Relaxed structures from a DFT study of these cases:
- butanethiol adsorbed on bare CoSi2(111), ending in a Si-Co-Si trilayer
- the reaction BuSH → SBu* + H* (by S-H scission; BuSH = butanethiol) on bare CoSi2(111), ending in a Si-Co-Si trilayer
- the reaction BuSH → C4H8* + HS* + H* (in which further bonds part too; BuSH = butanethiol) on bare CoSi2(111), ending in a Si-Co-Si trilayer

They can include metastable forms and reference structures, such as a clean host or a free molecule. Learned potentials proposed many of the starting structures, and made any amorphous part.

A slab (C4Co27H10SSi54), relaxed in r2SCAN+rVV10 with the first 27 atoms held:
96
Lattice="11.2586 0 0 -5.6293 9.7502 0 0 0 27.5" pbc="T T F"
Si 0 0 6
Si 3.753 0 6
Si 7.506 0 6
Si -1.876 3.25 6
Si 1.876 3.25 6
Si 5.629 3.25 6
Si -3.753 6.5 6
Si 0 6.5 6
Si 3.753 6.5 6
Co 0 2.167 6.766
Co 3.753 2.167 6.766
Co 7.506 2.167 6.766
Co -1.876 5.417 6.766
Co 1.876 5.417 6.766
Co 5.629 5.417 6.766
Co -3.753 8.667 6.766
Co 0 8.667 6.766
Co 3.753 8.667 6.766
Si 1.876 1.083 7.532
Si 5.629 1.083 7.532
Si 9.382 1.083 7.532
Si 0 4.333 7.532
Si 3.753 4.333 7.532
Si 7.506 4.333 7.532
Si -1.876 7.584 7.532
Si 1.876 7.584 7.532
Si 5.629 7.584 7.532
Si 0.006 2.188 9.048
Si 3.759 2.166 9.033
Si 7.507 2.164 9.032
Si -1.873 5.416 9.032
Si 1.881 5.415 9.03
Si 5.631 5.412 9.033
Si -3.729 8.652 9.047
Si 0.004 8.665 9.031
Si 3.734 8.651 9.047
Co 1.883 1.08 9.834
Co 5.633 1.079 9.835
Co 9.384 1.082 9.832
Co 3.755 4.333 9.835
Co 7.509 4.331 9.83
Co 5.632 7.578 9.83
Co 0.006 4.365 9.878
Co -1.843 7.566 9.879
Co 1.85 7.564 9.882
Si 3.759 -0.001 10.638
Si 7.508 -0.001 10.634
Si -1.874 3.249 10.627
Si 1.884 3.247 10.635
Si 5.631 3.248 10.622
Si -3.75 6.498 10.629
Si 3.756 6.497 10.637
Si -5.626 9.746 10.621
Si 0.005 6.498 10.741
Si 1.888 1.076 12.126
Si 5.637 1.105 12.115
Si 9.39 1.078 12.123
Si 3.78 4.317 12.118
Si 7.487 4.313 12.107
Si 5.635 7.576 12.122
Si 0.017 4.348 12.174
Si -1.85 7.574 12.175
Si 1.861 7.564 12.183
Co -1.862 3.244 12.921
Co 1.88 3.239 12.932
Co 5.636 3.246 12.927
Co -3.753 6.503 12.923
Co 3.761 6.503 12.933
Co -5.622 9.742 12.913
Co -1.876 9.746 12.938
Co 1.891 9.745 12.928
Co 0.001 6.489 13.263
Si -1.973 5.364 13.511
Si 0.004 2.133 13.569
Si 3.764 2.169 13.601
Si 7.51 2.169 13.595
Si 1.983 5.355 13.57
Si 5.634 5.409 13.599
Si -3.767 8.671 13.584
Si 3.778 8.676 13.581
Si 0.007 8.787 13.56
S -0.017 6.608 15.507
H -0.024 4.218 15.594
H -1.24 7.103 15.825
H -2.391 5.013 16.136
C -0.253 4.974 16.348
H 9.618 2.672 16.528
C -1.648 4.78 16.91
H 7.255 3.309 17.022
H 0.516 4.933 17.122
C -1.867 3.341 17.367
H -1.826 5.477 17.737
C 7.961 3.108 17.832
H 7.813 2.076 18.153
H -1.159 3.094 18.165
H 7.705 3.761 18.669

A slab (C4Co27H10SSi54), relaxed in r2SCAN+rVV10 with the first 27 atoms held:
96
Lattice="11.2586 0 0 -5.6293 9.7502 0 0 0 27.5" pbc="T T F"
Si 0 0 6
Si 3.753 0 6
Si 7.506 0 6
Si -1.876 3.25 6
Si 1.876 3.25 6
Si 5.629 3.25 6
Si -3.753 6.5 6
Si 0 6.5 6
Si 3.753 6.5 6
Co 0 2.167 6.766
Co 3.753 2.167 6.766
Co 7.506 2.167 6.766
Co -1.876 5.417 6.766
Co 1.876 5.417 6.766
Co 5.629 5.417 6.766
Co -3.753 8.667 6.766
Co 0 8.667 6.766
Co 3.753 8.667 6.766
Si 1.876 1.083 7.532
Si 5.629 1.083 7.532
Si 9.382 1.083 7.532
Si 0 4.333 7.532
Si 3.753 4.333 7.532
Si 7.506 4.333 7.532
Si -1.876 7.584 7.532
Si 1.876 7.584 7.532
Si 5.629 7.584 7.532
Si 0.007 2.165 9.033
Si 3.752 2.17 9.042
Si 7.515 2.168 9.042
Si -1.875 5.405 9.042
Si 1.884 5.405 9.043
Si 5.634 5.414 9.04
Si -3.758 8.667 9.041
Si 0.001 8.663 9.047
Si 3.764 8.667 9.042
Co 1.873 1.086 9.835
Co 5.632 1.083 9.848
Co 9.4 1.088 9.834
Co 0.006 4.32 9.834
Co -1.879 7.578 9.842
Co 1.884 7.577 9.847
Co 3.762 4.332 9.854
Co 7.507 4.329 9.851
Co 5.632 7.579 9.851
Si 3.75 0 10.591
Si 7.518 0.003 10.576
Si -1.872 3.248 10.635
Si 1.884 3.247 10.637
Si 5.633 3.253 10.646
Si 0.002 6.49 10.582
Si 3.764 6.493 10.646
Si 7.501 6.493 10.639
Si -5.622 9.748 10.637
Si 1.875 1.087 12.124
Si 9.414 1.092 12.124
Si 0.012 4.312 12.124
Si 3.764 4.328 12.149
Si 7.511 4.326 12.145
Si -1.894 7.568 12.138
Si 1.903 7.571 12.148
Si 5.635 7.578 12.147
Si 5.638 1.094 12.153
Co 7.532 0.006 12.845
Co 0.012 0.003 12.937
Co -1.861 3.246 12.936
Co 1.879 3.243 12.938
Co 0.003 6.494 12.857
Co 7.505 6.493 12.944
Co -1.877 9.745 12.87
Co 5.636 3.244 12.954
Co 3.758 6.497 12.955
Si -1.87 5.411 13.541
Si 0.011 8.668 13.484
Si 0.007 2.164 13.601
Si 3.749 2.157 13.572
Si 7.524 2.162 13.563
Si 1.875 5.408 13.559
Si 5.631 5.413 13.608
Si -3.748 8.671 13.566
Si 3.763 8.676 13.561
H -1.805 7.692 15.765
S 0.224 8.923 15.766
H 1.313 8.135 15.918
H 0.058 6.002 15.979
C -1.012 7.774 16.515
H -0.567 3.653 16.596
H -2.318 5.426 16.556
C -0.437 6.417 16.864
C -1.529 5.451 17.317
H -1.41 8.301 17.384
C -0.984 4.045 17.528
H 0.324 6.518 17.646
H -1.77 3.363 17.852
H -1.996 5.823 18.235
H -0.193 4.035 18.282

A slab (C4Co27H10SSi54), relaxed in r2SCAN+rVV10 with the first 27 atoms held:
96
Lattice="11.2586 0 0 -5.6293 9.7502 0 0 0 27.5" pbc="T T F"
Si 0 0 6
Si 3.753 0 6
Si 7.506 0 6
Si -1.876 3.25 6
Si 1.876 3.25 6
Si 5.629 3.25 6
Si -3.753 6.5 6
Si 0 6.5 6
Si 3.753 6.5 6
Co 0 2.167 6.766
Co 3.753 2.167 6.766
Co 7.506 2.167 6.766
Co -1.876 5.417 6.766
Co 1.876 5.417 6.766
Co 5.629 5.417 6.766
Co -3.753 8.667 6.766
Co 0 8.667 6.766
Co 3.753 8.667 6.766
Si 1.876 1.083 7.532
Si 5.629 1.083 7.532
Si 9.382 1.083 7.532
Si 0 4.333 7.532
Si 3.753 4.333 7.532
Si 7.506 4.333 7.532
Si -1.876 7.584 7.532
Si 1.876 7.584 7.532
Si 5.629 7.584 7.532
Si 0.003 2.188 9.046
Si 3.759 2.165 9.032
Si 7.507 2.165 9.031
Si -1.873 5.415 9.031
Si 1.878 5.414 9.03
Si 5.633 5.412 9.033
Si -3.728 8.655 9.047
Si 0.004 8.665 9.032
Si 3.736 8.652 9.047
Co 1.882 1.083 9.833
Co 5.633 1.079 9.834
Co 9.382 1.082 9.832
Co 3.754 4.332 9.833
Co 7.511 4.331 9.832
Co 5.635 7.579 9.833
Co 0.003 4.363 9.879
Co -1.843 7.565 9.879
Co 1.852 7.564 9.88
Si 0.002 -0.001 10.622
Si 3.758 0 10.636
Si -1.874 3.247 10.637
Si 1.881 3.248 10.637
Si 5.633 3.248 10.622
Si -3.748 6.496 10.633
Si 3.758 6.497 10.633
Si 1.879 9.748 10.637
Si 0.005 6.498 10.741
Si 1.883 1.083 12.123
Si 5.636 1.101 12.116
Si 9.386 1.08 12.122
Si 3.783 4.315 12.113
Si 7.49 4.314 12.109
Si 5.637 7.578 12.124
Si 0.008 4.351 12.176
Si -1.847 7.572 12.177
Si 1.862 7.567 12.18
Co 0.002 0 12.913
Co -1.867 3.237 12.935
Co 1.878 3.241 12.935
Co 5.636 3.246 12.925
Co -3.745 6.503 12.929
Co 3.764 6.503 12.927
Co -1.878 9.748 12.932
Co 1.889 9.745 12.933
Co 0.001 6.5 13.251
Si -1.969 5.348 13.539
Si 0.004 2.145 13.585
Si 3.764 2.169 13.599
Si 7.503 2.167 13.599
Si 1.987 5.354 13.553
Si 5.635 5.41 13.593
Si -3.775 8.682 13.566
Si 3.777 8.676 13.581
Si 0.004 8.783 13.567
S 0.106 6.416 15.488
H -2.118 7.342 15.605
H -0.17 5.123 15.795
C -1.358 7.127 16.359
H -4.084 7.877 16.678
H -1.001 8.072 16.775
H 6.663 6.206 16.885
H -2.219 5.261 16.953
C -1.868 6.184 17.431
C 7.001 7.096 17.422
H -1.045 5.908 18.099
H 6.184 7.433 18.061
C -3.01 6.796 18.245
H -2.654 7.71 18.733
H -3.261 6.097 19.048

A slab (C4Co27H10SSi54), relaxed in r2SCAN+rVV10 with the first 27 atoms held:
96
Lattice="11.2586 0 0 -5.6293 9.7502 0 0 0 27.5" pbc="T T F"
Si 0 0 6
Si 3.753 0 6
Si 7.506 0 6
Si -1.876 3.25 6
Si 1.876 3.25 6
Si 5.629 3.25 6
Si -3.753 6.5 6
Si 0 6.5 6
Si 3.753 6.5 6
Co 0 2.167 6.766
Co 3.753 2.167 6.766
Co 7.506 2.167 6.766
Co -1.876 5.417 6.766
Co 1.876 5.417 6.766
Co 5.629 5.417 6.766
Co -3.753 8.667 6.766
Co 0 8.667 6.766
Co 3.753 8.667 6.766
Si 1.876 1.083 7.532
Si 5.629 1.083 7.532
Si 9.382 1.083 7.532
Si 0 4.333 7.532
Si 3.753 4.333 7.532
Si 7.506 4.333 7.532
Si -1.876 7.584 7.532
Si 1.876 7.584 7.532
Si 5.629 7.584 7.532
Si 0.007 2.166 9.033
Si 3.752 2.17 9.043
Si 7.516 2.168 9.042
Si -1.875 5.405 9.042
Si 1.884 5.406 9.043
Si 5.634 5.414 9.04
Si -3.758 8.667 9.041
Si 0.001 8.663 9.048
Si 3.764 8.667 9.042
Co 1.873 1.086 9.835
Co 5.632 1.084 9.847
Co 9.4 1.088 9.834
Co 0.006 4.32 9.834
Co -1.879 7.577 9.842
Co 1.883 7.577 9.846
Co 3.762 4.332 9.854
Co 7.507 4.33 9.852
Co 5.632 7.578 9.852
Si 3.75 0 10.589
Si 7.518 0.003 10.575
Si -1.872 3.249 10.636
Si 1.884 3.247 10.636
Si 5.633 3.253 10.645
Si 0.002 6.491 10.585
Si 3.764 6.493 10.646
Si 7.501 6.493 10.641
Si -5.623 9.747 10.637
Si 1.875 1.087 12.124
Si 9.415 1.092 12.123
Si 0.011 4.314 12.124
Si 3.763 4.328 12.149
Si 7.512 4.325 12.144
Si -1.894 7.567 12.138
Si 1.903 7.57 12.148
Si 5.635 7.578 12.147
Si 5.638 1.092 12.153
Co 7.533 0.006 12.843
Co 0.012 0.003 12.935
Co -1.86 3.246 12.936
Co 1.878 3.244 12.937
Co 0.003 6.494 12.861
Co 7.505 6.491 12.946
Co -1.878 9.744 12.868
Co 5.636 3.243 12.954
Co 3.758 6.497 12.955
Si -1.868 5.411 13.546
Si 0.012 8.668 13.483
Si 0.006 2.163 13.602
Si 3.748 2.156 13.571
Si 7.524 2.162 13.563
Si 1.874 5.407 13.561
Si 5.631 5.412 13.607
Si -3.749 8.67 13.566
Si 3.764 8.676 13.559
H -1.772 7.665 15.766
S 0.226 8.946 15.762
H 1.333 8.187 15.922
H 0.137 6.033 15.979
C -0.982 7.773 16.516
H -0.401 3.671 16.592
H -2.213 5.379 16.576
C -0.365 6.434 16.868
C -1.418 5.431 17.33
H -1.394 8.291 17.383
C -0.821 4.045 17.529
H 0.399 6.562 17.642
H -1.577 3.333 17.861
H -0.021 4.061 18.274
H -1.888 5.784 18.254

A slab (C4Co27H10SSi54), relaxed in r2SCAN+rVV10 with the first 27 atoms held:
96
Lattice="11.2586 0 0 -5.6293 9.7502 0 0 0 27.5" pbc="T T F"
Si 0 0 6
Si 3.753 0 6
Si 7.506 0 6
Si -1.876 3.25 6
Si 1.876 3.25 6
Si 5.629 3.25 6
Si -3.753 6.5 6
Si 0 6.5 6
Si 3.753 6.5 6
Co 0 2.167 6.766
Co 3.753 2.167 6.766
Co 7.506 2.167 6.766
Co -1.876 5.417 6.766
Co 1.876 5.417 6.766
Co 5.629 5.417 6.766
Co -3.753 8.667 6.766
Co 0 8.667 6.766
Co 3.753 8.667 6.766
Si 1.876 1.083 7.532
Si 5.629 1.083 7.532
Si 9.382 1.083 7.532
Si 0 4.333 7.532
Si 3.753 4.333 7.532
Si 7.506 4.333 7.532
Si -1.876 7.584 7.532
Si 1.876 7.584 7.532
Si 5.629 7.584 7.532
Si 0.008 2.153 9.044
Si 3.757 2.162 9.039
Si 7.506 2.151 9.042
Si -1.876 5.413 9.047
Si 1.889 5.417 9.043
Si 5.623 5.419 9.041
Si -3.757 8.672 9.041
Si 0.011 8.67 9.041
Si 3.761 8.668 9.032
Co 9.389 1.071 9.835
Co 7.502 4.325 9.84
Co -1.874 7.587 9.845
Co 1.896 7.589 9.833
Co 5.624 7.589 9.835
Co 1.885 1.081 9.856
Co 5.628 1.077 9.852
Co 0.007 4.327 9.85
Co 3.755 4.328 9.851
Si 7.512 0 10.636
Si 1.888 3.241 10.646
Si 5.625 3.241 10.638
Si 9.383 3.24 10.589
Si 0.013 6.504 10.563
Si 3.761 6.496 10.638
Si 7.502 6.5 10.582
Si -5.623 9.749 10.644
Si 3.756 0.003 10.655
Si 5.632 1.072 12.143
Si 9.397 1.069 12.125
Si 3.761 4.325 12.144
Si 7.489 4.314 12.136
Si -1.87 7.59 12.147
Si 1.913 7.593 12.122
Si 5.625 7.59 12.124
Si 1.889 1.073 12.153
Si 0.026 4.318 12.158
Co 0.029 6.505 12.828
Co -1.873 3.248 12.87
Co 5.629 3.238 12.942
Co 3.765 6.502 12.938
Co 7.503 6.493 12.857
Co -5.627 9.744 12.945
Co 1.897 9.747 12.934
Co 1.886 3.241 12.953
Co -1.87 9.734 12.97
Si 7.513 2.159 13.541
Si -1.868 5.421 13.499
Si -0.006 2.163 13.574
Si 3.761 2.157 13.61
Si 1.887 5.422 13.553
Si 5.635 5.416 13.556
Si -3.761 8.654 13.577
Si 0.026 8.665 13.552
Si 3.76 8.664 13.608
H -1.602 7.121 15.668
S -1.528 5.774 15.781
H 8.096 3.47 15.942
H 7.351 5.927 15.946
H 5.773 4.126 16.523
H 6.392 1.705 16.581
C -3.147 5.508 16.61
C 7.889 4.028 16.862
C 6.453 3.747 17.295
C 6.203 2.26 17.503
H -3.109 6.088 17.535
H 8.594 3.663 17.616
H 5.17 2.072 17.798
H 6.227 4.303 18.212
H 6.857 1.853 18.278

A slab (C4Co27H10SSi54), relaxed in r2SCAN+rVV10 with the first 27 atoms held:
96
Lattice="11.2586 0 0 -5.6293 9.7502 0 0 0 27.5" pbc="T T F"
Si 0 0 6
Si 3.753 0 6
Si 7.506 0 6
Si -1.876 3.25 6
Si 1.876 3.25 6
Si 5.629 3.25 6
Si -3.753 6.5 6
Si 0 6.5 6
Si 3.753 6.5 6
Co 0 2.167 6.766
Co 3.753 2.167 6.766
Co 7.506 2.167 6.766
Co -1.876 5.417 6.766
Co 1.876 5.417 6.766
Co 5.629 5.417 6.766
Co -3.753 8.667 6.766
Co 0 8.667 6.766
Co 3.753 8.667 6.766
Si 1.876 1.083 7.532
Si 5.629 1.083 7.532
Si 9.382 1.083 7.532
Si 0 4.333 7.532
Si 3.753 4.333 7.532
Si 7.506 4.333 7.532
Si -1.876 7.584 7.532
Si 1.876 7.584 7.532
Si 5.629 7.584 7.532
Si 0.003 2.154 9.042
Si 3.758 2.156 9.043
Si 7.513 2.165 9.039
Si -1.884 5.416 9.041
Si 1.882 5.417 9.047
Si 5.644 5.418 9.042
Si -3.75 8.66 9.031
Si -0.002 8.671 9.042
Si 3.768 8.672 9.042
Co 1.881 1.063 9.834
Co -0.002 4.329 9.844
Co 3.763 4.33 9.849
Co -1.883 7.585 9.834
Co 1.883 7.59 9.843
Co 5.645 7.585 9.836
Co 5.637 1.084 9.85
Co 9.388 1.083 9.853
Co 7.511 4.327 9.855
Si 7.512 0.008 10.643
Si 1.881 3.236 10.568
Si 5.642 3.245 10.647
Si -3.749 6.495 10.644
Si -0.002 6.502 10.574
Si 3.766 6.503 10.591
Si -5.625 9.745 10.642
Si -1.869 9.747 10.636
Si 9.38 3.243 10.651
Si 1.887 1.048 12.124
Si 5.643 1.083 12.142
Si 9.396 1.079 12.147
Si -0.005 4.314 12.146
Si 7.518 4.327 12.15
Si -1.881 7.584 12.122
Si 1.894 7.608 12.14
Si 5.655 7.584 12.126
Si 3.782 4.322 12.156
Co 1.886 3.222 12.835
Co 0.01 6.501 12.847
Co 7.519 0.003 12.949
Co -3.742 6.501 12.945
Co 3.768 6.504 12.868
Co -5.614 9.738 12.943
Co -1.871 9.738 12.936
Co -1.863 3.246 12.961
Co 5.64 3.248 12.956
Si 1.888 5.405 13.474
Si 0.004 8.663 13.543
Si 0.018 2.152 13.564
Si 3.755 2.153 13.557
Si 7.514 2.166 13.609
Si -1.869 5.423 13.561
Si 5.635 5.425 13.575
Si -3.744 8.662 13.611
Si 3.768 8.659 13.571
H 1.886 7.481 15.714
S 1.964 5.106 15.761
H 0.724 4.581 15.883
H -0.485 6.717 16.029
C 1.603 6.762 16.488
H 0.225 9.057 16.612
H -2.186 8.42 16.723
C 0.152 6.931 16.895
H 2.29 6.866 17.328
C -0.125 8.353 17.375
C -1.607 8.582 17.635
H -0.11 6.211 17.679
H -1.794 9.602 17.972
H 0.459 8.559 18.279
H -1.986 7.899 18.4

A slab (C4Co27H10SSi54), relaxed in r2SCAN+rVV10 with the first 27 atoms held:
96
Lattice="11.2586 0 0 -5.6293 9.7502 0 0 0 27.5" pbc="T T F"
Si 0 0 6
Si 3.753 0 6
Si 7.506 0 6
Si -1.876 3.25 6
Si 1.876 3.25 6
Si 5.629 3.25 6
Si -3.753 6.5 6
Si 0 6.5 6
Si 3.753 6.5 6
Co 0 2.167 6.766
Co 3.753 2.167 6.766
Co 7.506 2.167 6.766
Co -1.876 5.417 6.766
Co 1.876 5.417 6.766
Co 5.629 5.417 6.766
Co -3.753 8.667 6.766
Co 0 8.667 6.766
Co 3.753 8.667 6.766
Si 1.876 1.083 7.532
Si 5.629 1.083 7.532
Si 9.382 1.083 7.532
Si 0 4.333 7.532
Si 3.753 4.333 7.532
Si 7.506 4.333 7.532
Si -1.876 7.584 7.532
Si 1.876 7.584 7.532
Si 5.629 7.584 7.532
Si -0.009 2.164 9.047
Si 3.783 2.168 9.044
Si 7.506 2.165 9.031
Si -1.878 5.415 9.033
Si 1.88 5.431 9.039
Si 5.629 5.404 9.033
Si -3.745 8.66 9.043
Si 0.013 8.663 9.039
Si 3.749 8.657 9.038
Co 1.893 1.088 9.827
Co 0 4.336 9.831
Co 3.756 4.335 9.842
Co 7.505 4.328 9.832
Co -1.869 7.579 9.837
Co 5.624 7.572 9.841
Co 5.657 1.074 9.863
Co 9.364 1.066 9.861
Co 1.887 7.596 9.883
Si -1.875 3.249 10.626
Si 5.633 3.247 10.646
Si 1.877 3.254 10.629
Si -3.743 6.491 10.624
Si 0.006 6.498 10.647
Si -5.621 9.748 10.562
Si -1.863 9.746 10.631
Si 3.757 6.494 10.66
Si 1.874 9.746 10.72
Si 1.898 1.087 12.119
Si -0.019 4.323 12.113
Si 3.749 4.329 12.126
Si 7.515 4.336 12.113
Si 5.663 7.529 12.125
Si -1.865 7.568 12.124
Si 5.654 1.076 12.16
Si 9.371 1.072 12.151
Si 1.892 7.593 12.174
Co -5.61 9.73 12.837
Co 3.763 0.007 12.928
Co 9.384 3.234 12.926
Co 1.873 3.254 12.928
Co 5.61 3.251 12.949
Co -3.732 6.488 12.929
Co 0.025 6.487 12.949
Co 3.773 6.489 13.016
Co 7.49 0.022 13.13
Si 0.009 2.153 13.533
Si 3.728 2.171 13.591
Si 7.492 2.27 13.585
Si -1.866 5.408 13.611
Si 1.86 5.382 13.593
Si 5.683 5.394 13.589
Si -0.077 8.621 13.585
Si 3.854 8.646 13.559
Si -3.734 8.662 13.557
H 3.188 6.14 14.44
S 2.646 9.353 15.262
H 9.05 0.687 15.539
H -0.07 4.176 15.801
H 1.266 2.021 16.359
H 2.25 4.343 16.724
C 0.342 2.369 16.823
C 0.142 3.848 16.828
H 10.982 0.41 17.309
C -0.494 1.471 17.341
C 1.374 4.601 17.326
H 1.225 5.68 17.255
H -0.741 4.103 17.421
H 9.845 1.776 17.834
H 1.598 4.353 18.365
